Relaxed structures from a DFT study of I on S's site at the I2 stacking fault on (0001) in CdS (P63mc)

They can include metastable forms and reference structures, such as a clean host or a free molecule. Learned potentials proposed many of the starting structures, and made any amorphous part.

A guest at one site (Cd96IS95, charge +1), relaxed in r2SCAN:
192
Lattice="12.4917 -7.2121 0 0 14.4242 0 -2.082 -1.202 27.0713" pbc="T T T"
Cd 0.004 0.002 0.008
Cd 4.162 0.001 0.005
Cd 2.082 3.603 0.005
S 6.25 -3.609 2.539
S 10.407 -3.604 2.537
S 8.332 -0.002 2.54
S 6.25 3.608 2.535
S 10.406 3.604 2.539
S 0 7.216 2.539
S 4.165 7.216 2.54
S 8.324 7.209 2.539
S 2.083 10.814 2.537
S 0.005 0.002 2.56
S 4.161 0.002 2.557
S 2.083 3.601 2.557
Cd 10.402 -6.007 3.35
Cd 4.166 -2.412 3.351
Cd 8.328 -2.404 3.364
Cd 2.083 1.202 3.396
Cd 6.254 1.205 3.35
Cd 10.411 1.202 3.365
Cd -0.005 4.813 3.351
Cd 4.171 4.812 3.351
Cd 8.329 4.808 3.364
Cd 2.082 8.413 3.364
Cd 6.247 8.414 3.365
Cd -0.001 12.011 3.35
S 10.392 -6 5.905
S 4.165 -2.425 5.906
S 8.325 -2.402 5.917
S 6.265 1.212 5.905
S 10.411 1.202 5.919
S -0.017 4.819 5.906
S 4.182 4.818 5.905
S 8.332 4.81 5.918
S 2.083 8.409 5.917
S 6.247 8.414 5.919
S 0 11.999 5.905
S 2.083 1.202 5.965
Cd 6.251 -3.61 6.741
Cd 10.404 -3.603 6.736
Cd -0.038 -0.023 6.683
Cd 4.204 -0.023 6.685
Cd 8.334 -0.002 6.74
Cd 6.253 3.609 6.737
Cd 10.406 3.602 6.74
Cd 2.083 3.651 6.684
Cd 0 7.218 6.741
Cd 4.166 7.218 6.74
Cd 8.323 7.21 6.741
Cd 2.083 10.81 6.736
S 6.25 -3.606 9.296
S 10.403 -3.602 9.295
S -0.051 -0.03 9.257
S 4.216 -0.03 9.258
S 8.33 -0.003 9.296
S 6.254 3.61 9.296
S 10.407 3.606 9.296
S 2.083 3.665 9.258
S 0.002 7.215 9.296
S 4.163 7.215 9.296
S 8.327 7.209 9.296
S 2.083 10.809 9.295
Cd 2.082 1.202 9.645
Cd 10.392 -5.994 10.116
Cd 4.16 -2.429 10.116
Cd 8.321 -2.4 10.13
Cd 6.265 1.218 10.116
Cd 10.41 1.202 10.109
Cd -0.023 4.816 10.116
Cd 4.188 4.816 10.116
Cd 8.336 4.812 10.131
Cd 2.083 8.405 10.13
Cd 6.246 8.414 10.109
Cd 0.006 11.996 10.115
S 10.353 -6.025 12.677
S 4.206 -2.446 12.677
S 8.328 -2.404 12.684
I 2.082 1.202 12.66
S 6.304 1.187 12.677
S 10.41 1.202 12.664
S 8.329 4.808 12.684
S -0.015 4.865 12.677
S 4.18 4.865 12.677
S 2.083 8.413 12.684
S 6.246 8.414 12.664
S -0.041 11.978 12.676
Cd 8.282 -4.796 13.539
Cd 10.376 -1.169 13.54
Cd 8.374 2.417 13.54
Cd 6.28 6.043 13.54
Cd -0.011 9.57 13.539
Cd 4.176 9.57 13.54
Cd 6.259 -1.21 13.555
Cd 2.082 6.025 13.555
Cd 10.397 6.002 13.554
Cd 2.082 -1.588 13.671
Cd -0.334 2.597 13.671
Cd 4.498 2.597 13.671
S 8.328 -4.806 16.081
S 2.082 -1.223 16.142
S 6.255 -1.207 16.088
S 10.408 -1.204 16.082
S -0.018 2.414 16.142
S 4.182 2.414 16.142
S 8.328 2.406 16.082
S 2.082 6.02 16.088
S 6.248 6.008 16.082
S 10.401 6.005 16.088
S 0.002 9.615 16.081
S 4.162 9.615 16.082
Cd 6.244 -3.615 16.939
Cd -0.023 -0.014 16.945
Cd 4.187 -0.014 16.944
Cd 8.334 0.006 16.938
Cd 2.082 3.632 16.944
Cd 10.413 3.598 16.938
Cd -0.008 7.214 16.939
Cd 4.172 7.214 16.938
Cd 8.322 7.218 16.938
Cd 10.375 -3.587 16.983
Cd 6.281 3.626 16.984
Cd 2.082 10.778 16.983
S 6.244 -3.607 19.476
S 10.403 -3.603 19.506
S 0 0 19.479
S 4.163 0 19.478
S 8.327 0.002 19.475
S 2.082 3.605 19.478
S 6.253 3.61 19.507
S 10.413 3.606 19.475
S -0.001 7.21 19.476
S 4.165 7.209 19.475
S 8.33 7.214 19.475
S 2.082 10.81 19.506
Cd 8.318 -4.812 20.33
Cd 2.082 -1.202 20.322
Cd 6.247 -1.203 20.319
Cd 10.407 -1.193 20.327
Cd 0.001 2.403 20.322
Cd 4.163 2.403 20.322
Cd 8.339 2.401 20.327
Cd 2.082 6.011 20.319
Cd 6.249 6.021 20.327
Cd 10.409 6.009 20.321
Cd -0.007 9.609 20.33
Cd 4.171 9.609 20.327
S 8.327 -4.81 22.868
S 2.081 -1.201 22.861
S 6.245 -1.202 22.858
S 10.41 -1.202 22.865
S 0.001 2.402 22.861
S 4.162 2.402 22.862
S 8.332 2.403 22.865
S 2.083 6.008 22.858
S 6.248 6.013 22.865
S 10.411 6.01 22.86
S -0.002 9.616 22.868
S 4.165 9.615 22.865
Cd 6.246 -3.604 23.694
Cd 10.412 -3.607 23.695
Cd 0 -0.001 23.698
Cd 4.163 -0.002 23.697
Cd 8.326 -0.001 23.695
Cd 2.081 3.606 23.697
Cd 6.246 3.606 23.687
Cd 10.41 3.609 23.702
Cd 0.002 7.21 23.694
Cd 4.163 7.211 23.695
Cd 8.331 7.21 23.702
Cd 2.082 10.82 23.695
S 6.246 -3.605 26.237
S 10.414 -3.608 26.24
S 0 0 26.243
S 4.162 -0.003 26.241
S 8.328 -0.001 26.237
S 2.079 3.604 26.241
S 6.247 3.606 26.232
S 10.41 3.61 26.245
S 0.001 7.211 26.237
S 4.164 7.211 26.237
S 8.332 7.209 26.245
S 2.083 10.822 26.24
Cd 4.165 -4.809 27.061
Cd 8.328 -4.807 27.059
Cd 6.247 -1.202 27.063
Cd 4.166 2.405 27.057
Cd 8.326 2.403 27.061
Cd -2.082 6.01 27.061
Cd 2.083 6.01 27.063
Cd 6.245 6.008 27.061
Cd 0.001 9.614 27.059

A guest at one site (Cd96IS95, charge +1), relaxed in r2SCAN:
192
Lattice="12.4917 -7.2121 0 0 14.4242 0 -2.082 -1.202 27.0713" pbc="T T T"
Cd 6.246 -3.605 0.011
Cd 10.411 -3.606 0.009
Cd 0 0 0.016
Cd 4.167 0 0.007
Cd 8.325 0 0.006
Cd 2.084 3.608 0.007
Cd 6.246 3.606 0.012
Cd 10.408 3.608 0.001
Cd 0.001 7.211 0.011
Cd 4.163 7.209 0.006
Cd 8.329 7.209 0.001
Cd 2.083 10.819 0.009
S 10.407 3.607 2.545
S 8.328 7.21 2.545
S 6.245 -3.604 2.553
S 10.412 -3.606 2.551
S 0 0 2.558
S 4.165 0.001 2.552
S 8.327 0.001 2.551
S 2.083 3.607 2.552
S 6.246 3.606 2.555
S 0.001 7.21 2.553
S 4.164 7.211 2.551
S 2.083 10.82 2.551
Cd 10.406 -6.01 3.374
Cd 4.164 -2.402 3.38
Cd 8.329 -2.405 3.374
Cd 2.084 1.203 3.379
Cd 6.246 1.202 3.381
Cd 10.411 1.204 3.371
Cd 0.001 4.807 3.38
Cd 4.164 4.808 3.381
Cd 8.329 4.809 3.378
Cd 2.082 8.416 3.374
Cd 6.248 8.414 3.371
Cd -0.002 12.017 3.374
S 10.403 -6.008 5.922
S 4.164 -2.405 5.929
S 8.329 -2.41 5.922
S 2.082 1.202 5.93
S 6.247 1.202 5.931
S 10.416 1.204 5.92
S -0.001 4.809 5.929
S 4.164 4.809 5.931
S 8.329 4.809 5.928
S 2.078 8.418 5.922
S 6.251 8.418 5.92
S -0.001 12.013 5.922
Cd 6.247 -3.606 6.748
Cd 10.41 -3.607 6.749
Cd -0.008 -0.005 6.725
Cd 4.164 -0.003 6.747
Cd 8.337 -0.004 6.726
Cd 2.08 3.608 6.747
Cd 6.249 3.608 6.746
Cd 10.409 3.604 6.75
Cd 0.001 7.213 6.748
Cd 4.165 7.222 6.726
Cd 8.326 7.212 6.75
Cd 2.081 10.819 6.749
S 6.249 -3.599 9.303
S 10.415 -3.612 9.304
S -0.026 -0.015 9.279
S 4.164 0.002 9.305
S 8.355 -0.015 9.28
S 2.084 3.605 9.305
S 6.244 3.605 9.304
S 10.405 3.6 9.304
S 0.007 7.211 9.303
S 4.164 7.243 9.28
S 8.321 7.211 9.304
S 2.079 10.825 9.304
Cd 10.402 -6.014 10.121
Cd 4.164 -2.405 10.117
Cd 8.335 -2.409 10.121
Cd 2.049 1.183 10.063
Cd 6.279 1.183 10.064
Cd 10.418 1.199 10.121
Cd -0.001 4.809 10.117
Cd 4.164 4.847 10.064
Cd 8.329 4.809 10.118
Cd 2.081 8.423 10.121
Cd 6.247 8.423 10.121
Cd -0.007 12.015 10.121
S 2.036 1.175 12.637
S 6.292 1.176 12.638
S 4.164 4.861 12.638
S 10.409 -6.015 12.678
S 4.164 -2.414 12.68
S 8.333 -2.403 12.678
S 10.411 1.197 12.678
S -0.008 4.813 12.68
S 8.336 4.813 12.68
S 2.086 8.418 12.678
S 6.242 8.418 12.678
S -0.005 12.022 12.678
Cd 4.163 2.404 13.067
Cd 8.328 -4.808 13.491
Cd 2.086 -1.226 13.498
Cd 6.242 -1.225 13.498
Cd 10.403 -1.198 13.522
Cd -0.018 2.42 13.498
Cd 8.346 2.419 13.499
Cd 2.06 6.018 13.498
Cd 6.268 6.018 13.499
Cd 10.417 6.014 13.522
Cd 0 9.616 13.491
Cd 4.164 9.608 13.522
S 8.328 -4.808 16.045
S 0 9.616 16.045
S 2.037 -1.244 16.06
S 6.29 -1.244 16.06
S 10.408 -1.201 16.076
S -0.059 2.386 16.06
I 4.164 2.404 16.059
S 8.386 2.386 16.06
S 10.412 6.011 16.076
S 2.068 6.069 16.06
S 6.26 6.069 16.06
S 4.164 9.614 16.076
Cd 6.261 -3.651 16.925
Cd 10.363 -3.597 16.925
Cd 10.456 3.615 16.925
Cd -0.031 7.247 16.925
Cd 8.359 7.248 16.925
Cd 2.067 10.773 16.925
Cd -0.011 -0.007 16.951
Cd 8.339 -0.007 16.952
Cd 4.164 7.225 16.952
Cd 4.164 -0.395 17.054
Cd 1.739 3.804 17.055
Cd 6.59 3.804 17.056
S 6.246 -3.609 19.466
S 10.407 -3.605 19.466
S 0.003 0.002 19.484
S 4.164 -0.03 19.525
S 8.325 0.002 19.484
S 2.056 3.621 19.525
S 6.272 3.621 19.526
S 10.413 3.608 19.466
S -0.003 7.214 19.466
S 4.164 7.208 19.484
S 8.331 7.214 19.466
S 2.082 10.815 19.466
Cd 8.328 -4.808 20.32
Cd 10.412 -1.204 20.32
Cd 4.164 2.404 20.292
Cd 10.408 6.009 20.319
Cd 0 9.616 20.321
Cd 4.164 9.619 20.32
Cd 2.057 -1.224 20.355
Cd 6.271 -1.225 20.355
Cd -0.032 2.393 20.355
Cd 8.361 2.393 20.355
Cd 2.075 6.043 20.355
Cd 6.253 6.044 20.355
S 4.163 2.404 22.832
S 8.328 -4.808 22.858
S 2.077 -1.204 22.882
S 6.25 -1.205 22.882
S 10.412 -1.203 22.857
S -0.005 2.401 22.882
S 8.333 2.402 22.882
S 2.082 6.015 22.882
S 6.246 6.016 22.882
S 10.408 6.009 22.857
S 0 9.616 22.858
S 4.164 9.619 22.857
Cd 6.246 -3.614 23.71
Cd 10.403 -3.602 23.709
Cd -0.008 -0.005 23.716
Cd 4.164 0.006 23.7
Cd 8.336 -0.005 23.714
Cd 2.087 3.603 23.7
Cd 6.241 3.603 23.698
Cd 10.417 3.611 23.71
Cd -0.007 7.216 23.71
Cd 4.164 7.222 23.714
Cd 8.335 7.216 23.71
Cd 2.082 10.811 23.709
S 6.246 -3.608 26.247
S 10.41 -3.606 26.247
S 4.164 0.003 26.24
S 2.085 3.604 26.24
S 6.242 3.604 26.237
S 10.412 3.608 26.247
S -0.001 7.213 26.247
S 8.331 7.212 26.247
S 2.082 10.818 26.247
S -0.001 -0.001 26.253
S 8.329 -0.001 26.251
S 4.163 7.214 26.251

A guest at one site (Cd96IS95, charge +1), relaxed in r2SCAN:
192
Lattice="12.4917 -7.2121 0 0 14.4242 0 -2.082 -1.202 27.0713" pbc="T T T"
Cd 0 0 0.01
S 6.247 -3.606 2.535
S 10.41 -3.584 2.523
S 4.183 -0.01 2.523
S 8.328 0 2.534
S 2.083 3.628 2.523
S 6.246 3.606 2.535
S 10.392 3.595 2.523
S 0.001 7.213 2.535
S 4.164 7.212 2.534
S 8.309 7.202 2.523
S 2.101 10.807 2.523
S 0 0 2.579
Cd 10.371 -5.988 3.297
Cd 2.121 1.225 3.297
Cd 0 11.975 3.297
Cd 4.169 -2.407 3.36
Cd 8.322 -2.4 3.356
Cd 6.253 1.205 3.356
Cd 10.41 1.195 3.355
Cd 0 4.813 3.36
Cd 4.17 4.812 3.356
Cd 8.324 4.806 3.36
Cd 2.083 8.407 3.356
Cd 6.24 8.417 3.355
S 10.361 -5.981 5.87
S 4.162 -2.403 5.919
S 8.32 -2.403 5.912
S 2.132 1.231 5.87
S 6.251 1.209 5.911
S 10.414 1.194 5.911
S 0 4.806 5.919
S 4.173 4.809 5.911
S 8.33 4.809 5.919
S 2.079 8.407 5.912
S 6.241 8.421 5.911
S 0 11.963 5.87
Cd 0 0 6.269
Cd 6.245 -3.606 6.748
Cd 10.404 -3.587 6.734
Cd 4.184 -0.004 6.734
Cd 8.328 0 6.728
Cd 2.088 3.625 6.734
Cd 6.247 3.607 6.748
Cd 10.397 3.591 6.734
Cd 0 7.211 6.748
Cd 4.164 7.212 6.728
Cd 8.309 7.208 6.734
Cd 2.096 10.803 6.734
S 6.244 -3.604 9.301
S 10.393 -3.551 9.294
I 0.001 0 9.281
S 4.22 -0.013 9.294
S 8.328 0 9.282
S 6.249 3.608 9.301
S 10.371 3.564 9.294
S 2.099 3.661 9.294
S 0 7.209 9.301
S 4.164 7.212 9.282
S 8.272 7.2 9.294
S 2.121 10.776 9.294
Cd 4.174 -2.41 10.166
Cd 8.294 -2.371 10.152
Cd 6.292 1.216 10.152
Cd 10.399 1.156 10.153
Cd 0 4.82 10.166
Cd 4.199 4.841 10.152
Cd 8.318 4.802 10.166
Cd 2.093 8.368 10.152
Cd 6.201 8.428 10.153
Cd 10.078 -5.818 10.29
Cd 2.415 1.394 10.291
Cd 0 11.636 10.29
S 4.172 -2.408 12.7
S 8.326 -2.405 12.695
S 6.246 1.205 12.695
S 10.412 1.2 12.695
S 0 4.817 12.7
S 4.166 4.807 12.695
S 8.32 4.804 12.7
S 2.08 8.413 12.695
S 6.246 8.417 12.695
S 10.392 -6 12.76
S 2.101 1.213 12.761
S 0 11.999 12.76
Cd 6.251 -1.196 13.549
Cd 10.402 -1.201 13.55
Cd 8.331 2.397 13.549
Cd 2.09 6.012 13.549
Cd 6.241 6.016 13.549
Cd 4.161 9.609 13.55
Cd 8.292 -4.787 13.596
Cd 2.106 -1.216 13.56
Cd 0 2.432 13.56
Cd 4.201 2.425 13.597
Cd 10.386 5.996 13.56
Cd 0 9.575 13.596
S 8.32 -4.804 16.12
S 2.082 -1.202 16.094
S 6.246 -1.2 16.087
S 10.408 -1.204 16.088
S 0 2.404 16.094
S 4.173 2.409 16.121
S 8.33 2.404 16.087
S 2.084 6.009 16.087
S 6.247 6.012 16.087
S 10.409 6.01 16.094
S 0 9.607 16.12
S 4.162 9.616 16.088
Cd 6.233 -3.599 16.945
Cd 10.412 -3.603 16.942
Cd 0 0 16.939
Cd 4.166 -0.004 16.94
Cd 8.328 0.001 16.935
Cd 2.08 3.61 16.94
Cd 6.26 3.614 16.947
Cd 10.406 3.606 16.942
Cd 0 7.197 16.945
Cd 4.165 7.212 16.935
Cd 8.326 7.208 16.942
Cd 2.086 10.818 16.942
S 6.244 -3.605 19.482
S 10.411 -3.608 19.481
S -0.001 -0.001 19.477
S 4.162 -0.002 19.478
S 8.328 0.002 19.474
S 2.08 3.606 19.478
S 6.251 3.609 19.485
S 10.409 3.608 19.481
S 0 7.21 19.482
S 4.165 7.211 19.474
S 8.329 7.211 19.481
S 2.081 10.819 19.481
Cd 8.327 -4.809 20.311
Cd 2.08 -1.201 20.315
Cd 6.247 -1.2 20.31
Cd 10.407 -1.202 20.31
Cd 0 2.402 20.315
Cd 4.165 2.405 20.303
Cd 8.331 2.403 20.317
Cd 2.085 6.009 20.31
Cd 6.247 6.013 20.317
Cd 10.411 6.01 20.318
Cd -0.001 9.615 20.311
Cd 4.162 9.614 20.31
S 4.164 2.404 22.848
S 8.327 -4.811 22.857
S 2.079 -1.199 22.859
S 6.246 -1.201 22.853
S 10.409 -1.202 22.852
S 0.001 2.4 22.859
S 8.332 2.404 22.861
S 2.083 6.01 22.853
S 6.248 6.013 22.861
S 10.41 6.01 22.862
S -0.003 9.617 22.857
S 4.164 9.615 22.852
Cd 6.245 -3.605 23.677
Cd 10.409 -3.605 23.674
Cd -0.002 -0.001 23.695
Cd 4.165 0.002 23.678
Cd 8.328 -0.002 23.681
Cd 2.084 3.606 23.678
Cd 6.244 3.605 23.674
Cd 10.411 3.609 23.694
Cd 0 7.211 23.677
Cd 4.163 7.213 23.681
Cd 8.331 7.212 23.694
Cd 2.083 10.817 23.674
S 6.242 -3.604 26.226
S 10.41 -3.603 26.223
S -0.003 -0.002 26.247
S 4.168 0.003 26.227
S 8.328 -0.005 26.229
S 2.087 3.608 26.227
S 6.243 3.604 26.223
S 10.41 3.61 26.246
S 0 7.207 26.226
S 4.16 7.215 26.229
S 8.331 7.21 26.246
S 2.085 10.816 26.223
Cd 8.327 -4.799 27.039
Cd 2.091 -1.205 27.039
Cd 0.002 2.413 27.039
Cd 8.321 2.399 27.039
Cd 6.238 6.007 27.039
Cd 0.007 9.61 27.039
Cd 4.164 -4.807 27.053
Cd 6.246 -1.202 27.052
Cd 4.165 2.404 27.053
Cd -2.081 6.009 27.053
Cd 2.082 6.01 27.052

A guest at one site (Cd96IS95, charge +1), relaxed in r2SCAN:
192
Lattice="12.4917 -7.2121 0 0 14.4242 0 -2.082 -1.202 27.0713" pbc="T T T"
S 6.242 -3.603 2.54
S 10.395 -3.547 2.526
I 0 0.001 2.506
S 4.221 -0.014 2.527
S 8.328 0.001 2.512
S 6.249 3.609 2.54
S 10.367 3.565 2.526
S 2.097 3.665 2.527
S 0 7.209 2.54
S 4.164 7.213 2.512
S 8.27 7.198 2.526
S 2.124 10.777 2.526
Cd 4.173 -2.408 3.412
Cd 8.296 -2.369 3.386
Cd 6.292 1.214 3.386
Cd 10.396 1.158 3.387
Cd 0 4.82 3.412
Cd 4.196 4.844 3.386
Cd 8.319 4.804 3.412
Cd 2.095 8.37 3.386
Cd 6.2 8.426 3.387
Cd 10.075 -5.816 3.517
Cd 2.416 1.396 3.517
Cd 0 11.635 3.517
S 4.16 -2.401 5.945
S 8.325 -2.402 5.928
S 6.249 1.205 5.928
S 10.41 1.2 5.928
S 0 4.805 5.945
S 4.167 4.811 5.928
S 8.331 4.811 5.945
S 2.081 8.412 5.928
S 6.243 8.417 5.928
S 10.385 -5.995 5.987
S 2.106 1.217 5.988
S 0 11.993 5.987
Cd 6.248 -3.606 6.782
Cd 10.403 -3.572 6.816
Cd 0 0.001 6.757
Cd 4.196 -0.01 6.816
Cd 8.328 0.001 6.781
Cd 2.089 3.641 6.816
Cd 6.244 3.606 6.782
Cd 10.384 3.585 6.817
Cd 0 7.216 6.782
Cd 4.163 7.213 6.781
Cd 8.295 7.202 6.817
Cd 2.107 10.797 6.816
S 6.247 -3.606 9.32
S 10.41 -3.601 9.344
S -0.001 0.001 9.297
S 4.17 -0.001 9.343
S 8.328 0 9.319
S 2.083 3.613 9.343
S 6.245 3.606 9.32
S 10.405 3.604 9.344
S -0.001 7.214 9.32
S 4.163 7.214 9.319
S 8.323 7.21 9.344
S 2.086 10.817 9.344
Cd 10.414 -6.012 10.162
Cd 4.172 -2.407 10.175
Cd 8.321 -2.4 10.169
Cd 2.077 1.2 10.158
Cd 6.254 1.207 10.169
Cd 10.409 1.195 10.169
Cd 0 4.818 10.175
Cd 4.171 4.814 10.169
Cd 8.32 4.804 10.178
Cd 2.081 8.407 10.169
Cd 6.239 8.418 10.169
Cd -0.001 12.026 10.162
S 10.412 -6.012 12.703
S 4.163 -2.403 12.713
S 8.326 -2.405 12.708
S 2.079 1.201 12.699
S 6.25 1.204 12.708
S 10.409 1.201 12.708
S 0 4.808 12.713
S 4.167 4.811 12.708
S 8.327 4.808 12.716
S 2.08 8.414 12.708
S 6.244 8.415 12.708
S -0.001 12.024 12.702
Cd 8.329 -4.811 13.54
Cd 2.08 -1.199 13.543
Cd 6.246 -1.2 13.542
Cd 10.408 -1.202 13.541
Cd 0.001 2.402 13.543
Cd 4.162 2.404 13.533
Cd 8.331 2.404 13.549
Cd 2.083 6.011 13.542
Cd 6.247 6.014 13.549
Cd 10.41 6.011 13.546
Cd -0.002 9.62 13.54
Cd 4.162 9.616 13.541
S 8.328 -4.812 16.086
S 2.079 -1.199 16.088
S 6.246 -1.201 16.085
S 10.409 -1.201 16.085
S 0.001 2.401 16.088
S 4.162 2.404 16.078
S 8.331 2.405 16.093
S 2.082 6.011 16.085
S 6.248 6.014 16.093
S 10.41 6.011 16.092
S -0.004 9.619 16.086
S 4.164 9.616 16.085
Cd 6.246 -3.606 16.912
Cd 10.41 -3.605 16.909
Cd -0.003 -0.001 16.928
Cd 4.164 0.002 16.912
Cd 8.327 -0.001 16.915
Cd 2.083 3.607 16.912
Cd 6.243 3.605 16.908
Cd 10.41 3.61 16.928
Cd 0 7.213 16.912
Cd 4.162 7.214 16.915
Cd 8.331 7.212 16.928
Cd 2.082 10.819 16.909
S 6.242 -3.603 19.46
S 10.41 -3.602 19.457
S -0.003 -0.001 19.48
S 4.168 0.004 19.461
S 8.328 -0.004 19.463
S 2.086 3.609 19.461
S 6.242 3.605 19.457
S 10.41 3.611 19.481
S 0 7.209 19.46
S 4.159 7.216 19.463
S 8.331 7.211 19.481
S 2.084 10.818 19.457
Cd 8.326 -4.799 20.273
Cd 2.09 -1.204 20.273
Cd 6.245 -1.202 20.287
Cd 10.41 -1.202 20.286
Cd 0.001 2.413 20.273
Cd 4.164 2.405 20.286
Cd 8.321 2.4 20.273
Cd 2.081 6.011 20.287
Cd 6.238 6.007 20.273
Cd 10.41 6.011 20.316
Cd 0.007 9.611 20.273
Cd 4.164 9.618 20.286
S 8.327 -4.785 22.828
S 2.101 -1.211 22.828
S 6.245 -1.201 22.841
S 10.41 -1.2 22.839
S 0.001 2.427 22.828
S 4.163 2.404 22.839
S 8.309 2.394 22.828
S 2.081 6.011 22.84
S 6.226 6.001 22.828
S 0.019 9.605 22.828
S 4.165 9.617 22.839
S 10.41 6.011 22.885
Cd 0.04 0.024 23.601
Cd 10.409 3.561 23.601
Cd 8.288 7.236 23.601
Cd 6.239 -3.601 23.662
Cd 10.41 -3.599 23.664
Cd 4.17 0.005 23.662
Cd 8.328 -0.006 23.661
Cd 2.088 3.611 23.662
Cd 6.241 3.604 23.664
Cd -0.001 7.206 23.662
Cd 4.157 7.217 23.661
Cd 2.087 10.816 23.664
S 6.236 -3.605 26.217
S 10.41 -3.606 26.223
S 0.05 0.03 26.175
S 4.168 0.01 26.217
S 8.333 -0.007 26.216
S 10.409 3.549 26.175
S 2.091 3.607 26.217
S 6.246 3.608 26.223
S -0.005 7.205 26.217
S 4.159 7.222 26.216
S 8.277 7.243 26.175
S 2.081 10.82 26.223
Cd 10.41 6.011 26.564
Cd 8.322 -4.787 27.038
Cd 2.102 -1.206 27.038
Cd 6.246 -1.201 27.029
Cd 0.005 2.425 27.038
Cd 8.313 2.391 27.037
Cd 2.082 6.011 27.03
Cd 6.225 6.006 27.037
Cd 0.015 9.603 27.038
Cd 4.162 -4.806 27.058
Cd 10.409 -1.203 27.058
Cd 4.165 2.406 27.058
